Relaxed structures: R-3m As(0001) on C2/m Ni3Sn4(100)

9 cells of As(0001) on 5 of Ni3Sn4(100), with [41-50] along [02-1]; the film is strained by −1.2% and −3.8% in the plane and +5.5% along its normal. The learned potential PET-MAD placed the film on the substrate, for up to three pairs of terminations. DFT then relaxed up to 6 Å on each side of the interface, with the rest of the substrate held and the rest of the film rigid, and the same atoms of each slab alone.

The interface (As72Ni30Sn40), relaxed in r2SCAN+rVV10:
142
Lattice="-8.0812 5.2005 0 -4.0406 -10.401 0 0 0 40.32" pbc="T T F"
Sn -10.104 -4.607 7.285
Sn -6.063 -4.607 7.285
Sn -2.023 -4.607 7.285
Sn -6.063 0.593 7.285
Sn -2.023 0.593 7.285
Sn -8.085 -6.818 8.22
Sn -4.044 -6.818 8.22
Sn -8.085 -1.618 8.22
Sn -4.044 -1.618 8.22
Sn -8.085 3.583 8.22
Ni -4.044 -9.368 9.003
Ni -8.085 -4.167 9.003
Ni -4.044 -4.167 9.003
Ni -8.085 1.033 9.003
Ni -4.044 1.033 9.003
Ni -10.102 -5.689 9.737
Ni -6.061 -5.689 9.737
Ni -10.102 -0.489 9.737
Ni -6.061 -0.489 9.737
Ni -2.021 -0.489 9.737
Sn -6.064 -8.255 10.184
Sn -10.104 -3.054 10.184
Sn -6.064 -3.054 10.184
Sn -2.023 -3.054 10.184
Sn -6.064 2.146 10.184
Sn -8.082 -5.415 11.352
Sn -4.042 -5.415 11.352
Sn -8.082 -0.214 11.352
Sn -4.042 -0.214 11.352
Sn -8.082 4.986 11.352
Ni -6.062 -6.779 12.229
Ni -10.102 -1.579 12.229
Ni -6.062 -1.579 12.229
Ni -2.021 -1.579 12.229
Ni -6.062 3.622 12.229
Sn -4.058 -8.176 13.049
Sn -8.08 -2.993 13.062
Sn -4.03 -2.969 13.081
Sn -8.09 2.232 13.09
Sn -4.064 2.229 13.061
Sn -10.127 -5.246 14.198
Sn -6.041 -5.237 14.213
Sn -10.108 -0.051 14.229
Sn -6.035 -0.067 14.247
Sn -2.049 -0.045 14.246
Ni -6.078 -7.789 14.719
Ni -10.128 -2.648 14.742
Ni -6.004 -2.679 14.784
Ni -2.007 -2.627 14.814
Ni -6.085 2.592 14.756
Ni -4.077 -9.309 15.521
Ni -8.065 -4.158 15.537
Ni -8.075 1.035 15.503
Ni -3.993 -4.149 15.613
Ni -4.09 1.087 15.558
Sn -8.068 -1.574 15.974
Sn -8.137 -6.698 16.051
Sn -4.021 -6.699 16.082
Sn -3.989 -1.511 16.14
Sn -8.093 3.722 16.136
Sn -6.154 -8.802 17.124
Sn -6.013 -4.016 17.226
Sn -10.13 -3.913 17.161
Sn -1.9 -3.851 17.237
Sn -6.175 1.431 17.232
Ni -4.226 -10.214 18.021
Ni -8.14 -5.227 18.081
Ni -8.026 -0.331 18.131
Ni -4.24 0.001 18.194
Ni -3.775 -5.416 18.325
As -6.047 -1.514 18.436
As -9.924 -1.562 18.609
As -2.197 -0.293 19.266
As -9.076 -6.904 19.589
As -8.381 2.535 19.597
As -5.68 -6.844 19.695
As -3.959 -3.497 19.793
As -7.792 -4.013 20.014
As -11.486 -4.346 20.062
As -4.98 1.02 20.172
As -7.474 0.402 20.322
As -3.737 -5.722 20.786
As -6.014 -2.446 20.764
As -9.742 -2.709 20.862
As -2.267 -2.152 21.039
As -5.571 -9.001 21.063
As -6.927 3.928 21.134
As -7.452 -6.066 21.307
As -9.45 -5.244 23.547
As -5.854 -4.667 23.545
As -6.754 1.679 23.55
As -7.218 -8.138 23.555
As -3.618 -7.562 23.571
As -2.262 -4.09 23.555
As -8.093 -1.776 23.556
As -4.508 -1.189 23.557
As -0.927 -0.62 23.554
As -5.567 -6.779 24.88
As -11.404 -4.467 24.88
As -7.812 -3.889 24.88
As -4.22 -3.312 24.88
As -10.057 -1 24.88
As -6.465 -0.422 24.88
As -2.873 0.155 24.88
As -8.71 2.467 24.88
As -5.118 3.045 24.88
As -5.259 -8.9 27.334
As -7.504 -6.011 27.334
As -3.912 -5.433 27.334
As -9.749 -3.122 27.334
As -6.157 -2.544 27.334
As -2.565 -1.966 27.334
As -8.402 0.345 27.334
As -4.81 0.923 27.334
As -7.055 3.812 27.334
As -7.215 -8.121 28.653
As -3.623 -7.543 28.653
As -9.459 -5.232 28.653
As -5.868 -4.654 28.653
As -2.276 -4.077 28.653
As -8.113 -1.765 28.653
As -4.521 -1.187 28.653
As -0.929 -0.609 28.653
As -6.766 1.702 28.653
As -5.621 -6.725 31.61
As -11.458 -4.414 31.61
As -7.866 -3.836 31.61
As -4.274 -3.258 31.61
As -10.111 -0.947 31.61
As -6.519 -0.369 31.61
As -2.927 0.209 31.61
As -8.764 2.52 31.61
As -5.172 3.098 31.61
As -5.332 -8.837 32.946
As -7.577 -5.948 32.946
As -3.985 -5.37 32.946
As -9.822 -3.059 32.946
As -6.23 -2.481 32.946
As -2.638 -1.903 32.946
As -8.475 0.408 32.946
As -4.883 0.986 32.946
As -7.128 3.875 32.946

The strained slab of R-3m As(0001) alone (As72), relaxed in r2SCAN+rVV10:
72
Lattice="-8.0812 5.2005 0 -4.0406 -10.401 0 0 0 26.88" pbc="T T F"
As -5.48 -6.817 6.594
As -11.315 -4.505 6.595
As -7.725 -3.927 6.596
As -4.132 -3.35 6.596
As -9.969 -1.039 6.595
As -6.378 -0.46 6.595
As -2.785 0.118 6.596
As -8.622 2.429 6.595
As -5.031 3.006 6.595
As -5.188 -8.93 7.931
As -7.435 -6.04 7.93
As -3.843 -5.464 7.929
As -9.679 -3.151 7.93
As -6.088 -2.574 7.93
As -2.495 -1.995 7.93
As -8.333 0.316 7.931
As -4.741 0.893 7.929
As -6.986 3.782 7.93
As -7.199 -8.127 10.9
As -3.607 -7.55 10.9
As -9.443 -5.238 10.9
As -5.852 -4.661 10.9
As -2.26 -4.082 10.9
As -8.097 -1.771 10.901
As -4.505 -1.194 10.9
As -0.913 -0.616 10.9
As -6.749 1.696 10.9
As -5.565 -6.772 12.22
As -11.401 -4.461 12.22
As -7.809 -3.883 12.22
As -4.218 -3.306 12.22
As -10.054 -0.994 12.22
As -6.463 -0.416 12.22
As -2.871 0.162 12.22
As -8.707 2.473 12.22
As -5.116 3.051 12.22
As -5.257 -8.894 14.674
As -7.502 -6.005 14.674
As -3.91 -5.427 14.674
As -9.746 -3.116 14.674
As -6.155 -2.538 14.674
As -2.563 -1.96 14.674
As -8.399 0.351 14.674
As -4.808 0.929 14.674
As -7.053 3.818 14.674
As -7.212 -8.115 15.993
As -3.62 -7.537 15.993
As -9.457 -5.226 15.993
As -5.865 -4.648 15.993
As -2.274 -4.07 15.993
As -8.11 -1.759 15.993
As -4.518 -1.181 15.993
As -0.927 -0.603 15.993
As -6.763 1.708 15.993
As -5.619 -6.719 18.95
As -11.455 -4.408 18.95
As -7.864 -3.83 18.95
As -4.272 -3.252 18.95
As -10.108 -0.941 18.95
As -6.517 -0.363 18.95
As -2.925 0.215 18.95
As -8.761 2.526 18.95
As -5.17 3.104 18.95
As -5.33 -8.831 20.286
As -7.574 -5.942 20.286
As -3.983 -5.364 20.286
As -9.819 -3.053 20.286
As -6.228 -2.475 20.286
As -2.636 -1.897 20.286
As -8.473 0.414 20.286
As -4.881 0.992 20.286
As -7.126 3.881 20.286

The interface (As72Ni30Sn40), relaxed in r2SCAN+rVV10:
142
Lattice="-8.0812 5.2005 0 -4.0406 -10.401 0 0 0 40.32" pbc="T T F"
Sn -8.084 -6.649 7.165
Sn -4.043 -6.649 7.165
Sn -8.084 -1.448 7.165
Sn -4.043 -1.448 7.165
Sn -8.084 3.752 7.165
Ni -4.041 -9.338 7.949
Ni -8.081 -4.138 7.949
Ni -4.041 -4.138 7.949
Ni -8.081 1.063 7.949
Ni -4.041 1.063 7.949
Ni -10.104 -5.625 8.621
Ni -6.063 -5.625 8.621
Ni -10.104 -0.425 8.621
Ni -6.063 -0.425 8.621
Ni -2.022 -0.425 8.621
Sn -6.063 -8.195 8.917
Sn -10.104 -2.995 8.917
Sn -6.063 -2.995 8.917
Sn -2.022 -2.995 8.917
Sn -6.063 2.206 8.917
Sn -8.082 -5.411 10.235
Sn -4.041 -5.411 10.235
Sn -8.082 -0.211 10.235
Sn -4.041 -0.211 10.235
Sn -8.082 4.99 10.235
Ni -6.061 -6.79 11.069
Ni -10.101 -1.59 11.069
Ni -6.061 -1.59 11.069
Ni -2.02 -1.59 11.069
Ni -6.061 3.611 11.069
Sn -4.041 -8.181 11.876
Sn -8.081 -2.981 11.876
Sn -4.041 -2.981 11.876
Sn -8.081 2.22 11.876
Sn -4.041 2.22 11.876
Sn -10.113 -0.049 13.04
Sn -6.059 -0.036 13.038
Sn -10.121 -5.257 13.076
Sn -6.067 -5.258 13.056
Sn -1.996 -0.051 13.069
Ni -6.046 -7.886 13.566
Ni -10.096 -2.687 13.574
Ni -6.075 -2.645 13.56
Ni -2.031 -2.617 13.583
Ni -6.072 2.571 13.578
Ni -8.111 1.075 14.345
Ni -8.087 -4.16 14.436
Ni -4.048 -4.139 14.352
Ni -4.025 1.073 14.404
Ni -4.032 -9.362 14.458
Sn -4.022 -6.758 14.833
Sn -8.091 -1.536 14.846
Sn -8.062 -6.756 14.867
Sn -4.052 -1.522 14.882
Sn -8.091 3.68 14.968
Sn -6.111 1.322 15.94
Sn -6.015 -3.856 15.994
Sn -2.051 -3.83 15.987
Sn -10.09 -3.995 16.089
Sn -1.997 1.189 16.086
Ni -7.954 -5.261 16.927
Ni -4 -5.278 16.878
Ni -8.125 -0.016 16.88
Ni -4.143 -0.047 16.938
Ni -8.007 5.033 17.183
Sn -5.961 -6.732 17.413
Sn -10.088 -1.498 17.412
Sn -6.141 -1.471 17.545
Sn -2.125 -1.439 17.722
Sn -5.803 3.67 17.759
As -4.616 1.377 18.74
As -8.38 1.365 18.756
As -4.043 -4.131 18.888
As -7.788 -4.495 19.203
As -11.583 -4.955 19.577
As -5.56 -7.345 20.006
As -9.942 -1.601 20.072
As -6.189 -1.277 20.231
As -9.44 -5.888 20.394
As -2.611 -0.693 20.379
As -6.525 1.125 20.388
As -2.079 -4.404 20.452
As -5.728 -4.965 20.612
As -3.341 1.647 20.901
As -7.995 -2.636 21.147
As -3.571 -8.165 21.172
As -0.49 -1.233 21.33
As -4.282 -1.989 21.601
As -5.071 -9.518 23.631
As -4.621 0.298 23.637
As -7.32 -6.568 23.717
As -3.741 -5.995 23.701
As -9.565 -3.689 23.71
As -5.978 -3.09 23.724
As -2.378 -2.513 23.725
As -8.212 -0.218 23.682
As -6.847 3.258 23.717
As -5.363 -7.345 25.02
As -11.199 -5.034 25.02
As -7.607 -4.456 25.02
As -4.016 -3.878 25.02
As -9.852 -1.567 25.02
As -6.261 -0.989 25.02
As -2.669 -0.411 25.02
As -8.505 1.9 25.02
As -4.914 2.478 25.02
As -3.426 -8.113 27.475
As -9.262 -5.801 27.475
As -5.671 -5.223 27.475
As -2.079 -4.646 27.475
As -7.915 -2.334 27.475
As -4.324 -1.756 27.475
As -0.732 -1.179 27.475
As -6.569 1.133 27.475
As -2.977 1.711 27.475
As -5.062 -9.47 28.794
As -7.307 -6.58 28.794
As -3.715 -6.003 28.794
As -9.552 -3.691 28.794
As -5.96 -3.113 28.794
As -2.368 -2.535 28.794
As -8.205 -0.224 28.794
As -4.613 0.354 28.794
As -6.858 3.243 28.794
As -5.309 -7.398 31.75
As -11.145 -5.087 31.75
As -7.553 -4.509 31.75
As -3.962 -3.931 31.75
As -9.798 -1.62 31.75
As -6.206 -1.042 31.75
As -2.615 -0.464 31.75
As -8.451 1.847 31.75
As -4.86 2.425 31.75
As -3.353 -8.175 33.086
As -9.189 -5.864 33.086
As -5.598 -5.286 33.086
As -2.006 -4.708 33.086
As -7.842 -2.397 33.086
As -4.251 -1.819 33.086
As -0.659 -1.242 33.086
As -6.495 1.07 33.086
As -2.904 1.648 33.086

The interface (As72Ni30Sn40), relaxed in r2SCAN+rVV10:
142
Lattice="-8.0812 5.2005 0 -4.0406 -10.401 0 0 0 40.32" pbc="T T F"
Sn -6.062 -7.141 7.077
Sn -10.103 -1.94 7.077
Sn -6.062 -1.94 7.077
Sn -2.022 -1.94 7.077
Sn -6.062 3.26 7.077
Ni -4.043 -8.349 7.994
Ni -8.083 -3.148 7.994
Ni -4.043 -3.148 7.994
Ni -8.083 2.052 7.994
Ni -4.043 2.052 7.994
Sn -10.102 -4.613 8.658
Sn -6.061 -4.613 8.658
Sn -2.021 -4.613 8.658
Sn -6.061 0.588 8.658
Sn -2.021 0.588 8.658
Sn -8.082 -6.804 9.874
Sn -4.042 -6.804 9.874
Sn -8.082 -1.603 9.874
Sn -4.042 -1.603 9.874
Sn -8.082 3.597 9.874
Ni -4.043 -9.419 10.418
Ni -8.083 -4.218 10.418
Ni -4.043 -4.218 10.418
Ni -8.083 0.982 10.418
Ni -4.043 0.982 10.418
Ni -10.102 -5.69 11.187
Ni -6.062 -5.69 11.187
Ni -10.102 -0.49 11.187
Ni -6.062 -0.49 11.187
Ni -2.021 -0.49 11.187
Sn -6.064 -8.297 11.702
Sn -10.105 -3.096 11.702
Sn -6.064 -3.096 11.702
Sn -2.023 -3.096 11.702
Sn -6.064 2.104 11.702
Sn -8.074 -5.382 12.879
Sn -4.032 -5.399 12.873
Sn -8.091 -0.221 12.867
Sn -4.053 -0.222 12.871
Sn -8.085 5.002 12.875
Ni -6.047 -6.754 13.721
Ni -10.105 -1.571 13.745
Ni -6.092 -1.573 13.743
Ni -2.033 -1.577 13.714
Ni -6.066 3.641 13.713
Sn -8.115 2.186 14.448
Sn -4.026 2.229 14.415
Sn -4.027 -8.2 14.5
Sn -8.102 -2.998 14.534
Sn -4.091 -3.01 14.495
Sn -1.938 -0.088 15.805
Sn -9.998 -5.304 15.851
Sn -6.061 -5.306 15.891
Sn -2.129 -5.319 15.885
Sn -6.232 -0.088 15.875
Ni -6.05 2.487 16.028
Ni -6.021 -7.921 16.064
Ni -10.128 -2.753 16.128
Ni -6.112 -2.718 16.148
Ni -2.058 -2.737 16.093
Ni -4.06 0.966 16.658
Ni -3.943 -9.558 17.185
Ni -8.052 -4.274 17.218
Ni -4.105 -4.192 17.208
Ni -8.284 0.909 17.239
Sn -4.053 -1.592 17.331
Sn -8.032 3.426 17.297
Sn -8.005 -7.019 17.497
Sn -4.066 -6.965 17.556
Sn -8.151 -1.708 17.557
As -11.764 -5.032 19.479
As -8.088 -4.62 19.532
As -4.432 -4.199 19.528
As -8.884 1.409 19.502
As -5.409 2.179 19.727
As -5.864 -7.599 19.85
As -10.337 -1.879 19.935
As -3.232 -0.679 19.901
As -6.751 -1.321 20.065
As -1.069 -1.508 20.746
As -9.788 -5.973 20.789
As -6.161 -5.405 20.927
As -2.535 -4.895 20.998
As -4.701 -2.203 21.169
As -7.123 0.841 21.199
As -3.534 1.482 21.219
As -3.935 -8.386 21.254
As -8.364 -2.731 21.288
As -7.75 -6.936 23.714
As -4.152 -6.358 23.707
As -9.993 -4.042 23.731
As -6.406 -3.459 23.728
As -2.806 -2.88 23.729
As -8.636 -0.576 23.696
As -5.05 -0.005 23.71
As -1.461 0.572 23.722
As -7.299 2.897 23.724
As -5.793 -7.709 25.041
As -11.63 -5.398 25.041
As -8.038 -4.82 25.041
As -4.447 -4.242 25.041
As -10.283 -1.931 25.041
As -6.691 -1.353 25.041
As -3.1 -0.775 25.041
As -8.936 1.536 25.041
As -5.345 2.114 25.041
As -3.857 -8.476 27.495
As -9.693 -6.165 27.495
As -6.101 -5.587 27.495
As -2.51 -5.009 27.495
As -8.346 -2.698 27.495
As -4.755 -2.12 27.495
As -1.163 -1.542 27.495
As -7 0.769 27.495
As -3.408 1.347 27.495
As -7.738 -6.944 28.814
As -4.146 -6.366 28.814
As -9.982 -4.055 28.814
As -6.391 -3.477 28.814
As -2.799 -2.899 28.814
As -8.636 -0.588 28.814
As -5.044 -0.01 28.814
As -1.452 0.568 28.814
As -7.289 2.879 28.814
As -5.739 -7.762 31.77
As -11.576 -5.451 31.77
As -7.984 -4.873 31.77
As -4.393 -4.295 31.77
As -10.229 -1.984 31.77
As -6.637 -1.406 31.77
As -3.046 -0.828 31.77
As -8.882 1.483 31.77
As -5.291 2.061 31.77
As -3.784 -8.539 33.106
As -9.62 -6.228 33.106
As -6.029 -5.65 33.106
As -2.437 -5.072 33.106
As -8.273 -2.761 33.106
As -4.682 -2.183 33.106
As -1.09 -1.605 33.106
As -6.926 0.706 33.106
As -3.335 1.284 33.106
